Relaxed structures: In0.5Ga0.5P/In0.5Al0.375Ga0.125P on GaAs(001)

Each layer is strained to the substrate's lattice, and an alloy is one quasirandom cell.

A superlattice of the two layers (Al7Ga15In26P48), relaxed in r2SCAN:
96
Lattice="7.9917 0 0 0 7.9917 0 0 0 34.019" pbc="T T T"
Ga 4.027 4.026 0.701
Ga 7.955 4.034 0.688
Ga 4.036 7.951 0.712
In 7.959 7.955 0.702
P 1.995 4.021 1.936
P 2.109 7.976 2.047
P 5.991 4.081 2.052
P 5.886 7.894 2.165
In 2.043 2.04 3.499
In 5.961 2.029 3.535
Ga 5.953 5.95 3.503
In 2.032 5.959 3.534
P 7.873 5.989 4.86
P 0.016 1.991 4.979
P 4.111 5.885 4.981
P 3.992 2.11 5.1
Ga 4.037 4.036 6.445
In 7.958 4.029 6.437
In 7.949 7.947 6.441
In 4.031 7.958 6.441
P 2.106 4.106 7.795
P 5.89 3.999 7.91
P 1.995 7.879 7.91
P 5.989 0.005 8.025
In 2.03 2.031 9.25
Ga 2.035 5.956 9.245
Ga 5.954 2.036 9.269
Ga 5.963 5.964 9.257
P 0.003 5.889 10.501
P 7.883 2.106 10.608
P 3.998 5.989 10.609
P 4.1 1.995 10.716
Ga 7.955 4.034 11.947
Ga 4.024 4.026 11.959
Ga 4.033 7.954 11.971
In 7.959 7.959 11.965
P 1.993 3.992 13.195
P 2.109 0.01 13.309
P 5.989 4.105 13.306
P 5.884 7.877 13.42
In 2.043 2.04 14.793
In 5.962 2.031 14.762
In 2.028 5.958 14.763
Ga 5.951 5.951 14.779
P 7.889 5.99 16.117
P 7.982 1.994 16.24
P 4.087 5.885 16.236
P 4.023 2.107 16.359
Ga 4.037 4.035 17.699
In 7.956 4.032 17.701
In 7.949 7.949 17.701
In 4.034 7.956 17.705
P 2.109 4.024 19.046
P 5.885 4.095 19.169
P 1.994 7.98 19.166
P 5.994 7.894 19.29
In 2.038 2.044 20.61
In 5.957 2.036 20.64
In 2.037 5.962 20.647
Al 5.958 5.958 20.623
P 7.881 5.882 21.988
P 0.008 2.107 22.099
P 4.115 5.992 22.107
P 3.989 1.997 22.217
Al 4.023 4.025 23.446
Ga 7.954 4.03 23.44
In 7.954 7.958 23.448
Al 4.027 7.96 23.455
P 1.994 4.108 24.695
P 5.988 3.998 24.805
P 2.104 7.883 24.804
P 5.878 0.003 24.918
In 2.034 2.035 26.157
Al 5.965 2.033 26.165
Al 2.027 5.96 26.152
Al 5.965 5.963 26.158
P 0.001 5.991 27.388
P 7.885 1.996 27.502
P 3.997 5.884 27.5
P 4.111 2.105 27.614
Ga 4.03 4.031 28.97
In 7.959 4.03 28.976
In 4.03 7.957 28.973
In 7.954 7.953 28.975
P 2.108 3.99 30.322
P 1.996 0.012 30.441
P 5.882 4.115 30.434
P 5.991 7.877 30.555
In 2.042 2.04 31.921
In 5.961 2.036 31.882
In 2.035 5.959 31.887
Al 5.958 5.959 31.909
P 7.898 5.883 33.254
P 7.976 2.106 33.374
P 4.091 5.989 33.368
P 4.025 1.993 33.486
